Relaxed crystal structures

Sb2SiSe5 (P-3m1), relaxed in r2SCAN+rVV10:
{"group": "P-3m1", "cell": {"a": 3.717, "c": 16.435}, "sites": [["Sb", "2d", "1/3", "2/3", 0.3731], ["Si", "1a", 0, 0, 0], ["Se", "1b", 0, 0, 0.5], ["Se", "2c", 0, 0, 0.2681], ["Se", "2d", "1/3", "2/3", 0.0835]]}

Sb2SiSe5 (P21/m), relaxed in r2SCAN+rVV10:
{"group": "P2_1/m", "cell": {"a": 20.041, "b": 3.843, "c": 6.004, "beta": 105.13}, "sites": [["Sb", "2e", 0.0753, 0.25, 0.9057], ["Sb", "2e", 0.411, 0.25, 0.9143], ["Si", "2e", 0.2476, 0.75, 0.9515], ["Se", "2e", 0.0293, 0.25, 0.2744], ["Se", "2e", 0.5169, 0.25, 0.2726], ["Se", "2e", 0.1712, 0.75, 0.1713], ["Se", "2e", 0.3556, 0.75, 0.1894], ["Se", "2e", 0.2287, 0.25, 0.7041]]}

Sb2SiSe5 (P21/c), relaxed in r2SCAN+rVV10:
{"group": "P2_1/c", "cell": {"a": 16.143, "b": 16.169, "c": 6.942, "beta": 98.45}, "sites": [["Sb", "4e", 0.1174, 0.062, 0.128], ["Sb", "4e", 0.1166, 0.1882, 0.6233], ["Sb", "4e", 0.1171, 0.6864, 0.6288], ["Sb", "4e", 0.1211, 0.5628, 0.123], ["Si", "4e", 0.4647, 0.5756, 0.5724], ["Si", "4e", 0.4946, 0.2307, 0.5886], ["Se", "4e", 0.0002, 0.6873, 0.2514], ["Se", "4e", 0.0032, 0.5631, 0.7505], ["Se", "4e", 0.2124, 0.1889, 0.9905], ["Se", "4e", 0.2146, 0.563, 0.496], ["Se", "4e", 0.2154, 0.6847, 0.9918], ["Se", "4e", 0.2163, 0.063, 0.49], ["Se", "4e", 0.3968, 0.6786, 0.3819], ["Se", "4e", 0.4017, 0.0476, 0.9846], ["Se", "4e", 0.403, 0.2459, 0.3061], ["Se", "4e", 0.4519, 0.5997, 0.8911]]}

Sb2SiSe5 (P-1), relaxed in r2SCAN+rVV10:
{"group": "P-1", "cell": {"a": 10.219, "b": 8.626, "c": 7.328, "alpha": 51, "beta": 77, "gamma": 73.91}, "sites": [["Sb", "2i", 0.1265, 0.1753, 0.809], ["Sb", "2i", 0.1874, 0.6522, 0.862], ["Si", "2i", 0.5121, 0.8476, 0.7582], ["Se", "2i", 0.0432, 0.9615, 0.2572], ["Se", "2i", 0.0345, 0.4971, 0.2522], ["Se", "2i", 0.3429, 0.7164, 1.0471], ["Se", "2i", 0.2938, 0.2549, 1.0696], ["Se", "2i", 0.4842, 0.1977, 0.5196]]}

Sb2SiSe5 (P21/c), relaxed in r2SCAN+rVV10:
{"group": "P2_1/c", "cell": {"a": 32.562, "b": 8.072, "c": 6.734, "beta": 88.93}, "sites": [["Se", "4e", 0.0439, 0.1249, 0.4177], ["Se", "4e", 0.0441, 0.6244, 0.4165], ["Sb", "4e", 0.0921, 0.1243, 0.749], ["Sb", "4e", 0.0928, 0.6249, 0.7487], ["Se", "4e", 0.1511, 0.1235, 0.0839], ["Se", "4e", 0.1508, 0.6251, 0.0838], ["Sb", "4e", 0.2096, 0.1249, 0.4184], ["Sb", "4e", 0.2096, 0.6237, 0.4202], ["Se", "4e", 0.2579, 0.1253, 0.7512], ["Se", "4e", 0.2577, 0.6219, 0.7504], ["Si", "4e", 0.4261, 0.1414, 0.4189], ["Si", "4e", 0.3775, 0.8593, 0.5613], ["Se", "4e", 0.4527, 0.3582, 0.5967], ["Se", "4e", 0.3518, 0.6387, 0.3861], ["Se", "4e", 0.4472, 0.8876, 0.5316], ["Se", "4e", 0.3563, 0.1122, 0.4454]]}

Sb2SiSe5 (Cmc21), relaxed in r2SCAN+rVV10:
{"group": "Cmc2_1", "cell": {"a": 23.558, "b": 6.769, "c": 6.129}, "sites": [["Sb", "8b", 0.1714, 0.2012, 0.052], ["Si", "4a", 0, 0.1442, 0.0947], ["Se", "4a", 0, 0.1696, 0.4679], ["Se", "8b", 0.0716, 0.3362, 0.9616], ["Se", "8b", 0.1675, 0.1745, 0.4789]]}

GeSb2Se5 (P21/c), no spin, relaxed in r2SCAN+rVV10:
{"group": "P2_1/c", "cell": {"a": 16.06, "b": 16.298, "c": 6.984, "beta": 98.19}, "sites": [["Sb", "4e", 0.1184, 0.0612, 0.1254], ["Sb", "4e", 0.116, 0.1886, 0.6178], ["Sb", "4e", 0.1162, 0.6865, 0.6343], ["Sb", "4e", 0.1221, 0.5625, 0.1229], ["Ge", "4e", 0.4583, 0.5734, 0.5847], ["Ge", "4e", 0.5006, 0.2278, 0.5696], ["Se", "4e", 0.0036, 0.6887, 0.2539], ["Se", "4e", 0.0055, 0.5638, 0.7504], ["Se", "4e", 0.2114, 0.1903, 0.9829], ["Se", "4e", 0.2151, 0.5591, 0.4949], ["Se", "4e", 0.2156, 0.6821, 0.9948], ["Se", "4e", 0.2161, 0.0644, 0.4849], ["Se", "4e", 0.3861, 0.6795, 0.3938], ["Se", "4e", 0.4002, 0.0535, 0.9712], ["Se", "4e", 0.4036, 0.2494, 0.2884], ["Se", "4e", 0.4435, 0.5937, 0.914]]}

GeSb2Se5 (P21/m), no spin, relaxed in r2SCAN+rVV10:
{"group": "P2_1/m", "cell": {"a": 20.11, "b": 3.908, "c": 5.957, "beta": 104.59}, "sites": [["Sb", "2e", 0.0753, 0.25, 0.9071], ["Sb", "2e", 0.4118, 0.25, 0.9197], ["Ge", "2e", 0.2479, 0.75, 0.9443], ["Se", "2e", 0.0277, 0.25, 0.2751], ["Se", "2e", 0.5177, 0.25, 0.2735], ["Se", "2e", 0.1676, 0.75, 0.1731], ["Se", "2e", 0.3587, 0.75, 0.1963], ["Se", "2e", 0.2288, 0.25, 0.6852]]}

Sb2SiSe5 (C2/m), relaxed in r2SCAN+rVV10:
{"group": "I2/m", "cell": {"a": 20.026, "b": 3.847, "c": 12.899, "beta": 116.98}, "sites": [["Sb", "4i", 0.3156, 0.5, 0.1984], ["Sb", "4i", 0.655, 0.5, 0.2053], ["Si", "4i", 0.4911, 0, 0.2244], ["Se", "4i", 0.2995, 0.5, 0.3875], ["Se", "4i", 0.7837, 0.5, 0.3915], ["Se", "4i", 0.4323, 0, 0.3368], ["Se", "4i", 0.6166, 0, 0.3368], ["Se", "4i", 0.4566, 0.5, 0.1007]]}

Sb2SiSe5 (P21/c), relaxed in HSE06+D3:
{"group": "P2_1/c", "cell": {"a": 15.657, "b": 15.912, "c": 6.839, "beta": 98.53}, "sites": [["Sb", "4e", 0.1197, 0.062, 0.1289], ["Sb", "4e", 0.1186, 0.1878, 0.6229], ["Sb", "4e", 0.1192, 0.687, 0.6295], ["Sb", "4e", 0.1232, 0.5625, 0.1232], ["Si", "4e", 0.4622, 0.5752, 0.5761], ["Si", "4e", 0.4976, 0.2294, 0.5829], ["Se", "4e", 0.0007, 0.6873, 0.2515], ["Se", "4e", 0.0032, 0.5629, 0.7508], ["Se", "4e", 0.2166, 0.1891, 0.991], ["Se", "4e", 0.2188, 0.5625, 0.4982], ["Se", "4e", 0.2201, 0.6844, 0.9929], ["Se", "4e", 0.222, 0.0632, 0.4912], ["Se", "4e", 0.391, 0.6789, 0.385], ["Se", "4e", 0.4001, 0.0498, 0.9788], ["Se", "4e", 0.4031, 0.2464, 0.2996], ["Se", "4e", 0.4477, 0.597, 0.8985]]}

Sb2SiSe5 (C2/m), relaxed in HSE06+D3:
{"group": "I2/m", "cell": {"a": 19.714, "b": 3.791, "c": 12.409, "beta": 117.22}, "sites": [["Sb", "4i", 0.3147, 0.5, 0.1933], ["Sb", "4i", 0.6541, 0.5, 0.2045], ["Si", "4i", 0.4913, 0, 0.2267], ["Se", "4i", 0.3007, 0.5, 0.3906], ["Se", "4i", 0.7851, 0.5, 0.397], ["Se", "4i", 0.4317, 0, 0.3416], ["Se", "4i", 0.6185, 0, 0.3425], ["Se", "4i", 0.457, 0.5, 0.0985]]}

Sb2SiSe5 (P-1), relaxed in HSE06+D3:
{"group": "P-1", "cell": {"a": 10.069, "b": 8.309, "c": 7.009, "alpha": 51.71, "beta": 76.46, "gamma": 74.38}, "sites": [["Sb", "2i", 0.1318, 0.1787, 0.7946], ["Sb", "2i", 0.1867, 0.6601, 0.8464], ["Si", "2i", 0.5099, 0.8493, 0.7652], ["Se", "2i", 0.0425, 0.9696, 0.2583], ["Se", "2i", 0.0321, 0.4918, 0.2543], ["Se", "2i", 0.333, 0.7236, 0.0583], ["Se", "2i", 0.2958, 0.2545, 0.0602], ["Se", "2i", 0.487, 0.2064, 0.5166]]}

Sb2SiSe5 (P-1), relaxed in r2SCAN+rVV10:
{"group": "P-1", "cell": {"a": 7.337, "b": 7.74, "c": 8.732, "alpha": 101.01, "beta": 101.99, "gamma": 107.63}, "sites": [["Sb", "2i", 0.1085, 0.3019, 0.1191], ["Sb", "2i", 0.2787, 0.8601, 0.3017], ["Si", "2i", 0.3555, 0.3438, 0.5404], ["Se", "2i", 0.0494, 0.4313, 0.7999], ["Se", "2i", 0.0447, 0.1649, 0.3778], ["Se", "2i", 0.2469, 0.9451, 0.0221], ["Se", "2i", 0.4076, 0.6623, 0.5979], ["Se", "2i", 0.4456, 0.2697, 0.7767]]}

Sb2SiSe5 (P-1), relaxed in HSE06+D3:
{"group": "P-1", "cell": {"a": 7.08, "b": 7.592, "c": 8.438, "alpha": 102.06, "beta": 100.61, "gamma": 108}, "sites": [["Sb", "2i", 0.1165, 0.3015, 0.1197], ["Sb", "2i", 0.2759, 0.8632, 0.3094], ["Si", "2i", 0.3507, 0.3439, 0.5467], ["Se", "2i", 0.0596, 0.4344, 0.8003], ["Se", "2i", 0.033, 0.1586, 0.3785], ["Se", "2i", 0.25, 0.9494, 0.0243], ["Se", "2i", 0.406, 0.6673, 0.6009], ["Se", "2i", 0.4495, 0.2738, 0.7881]]}
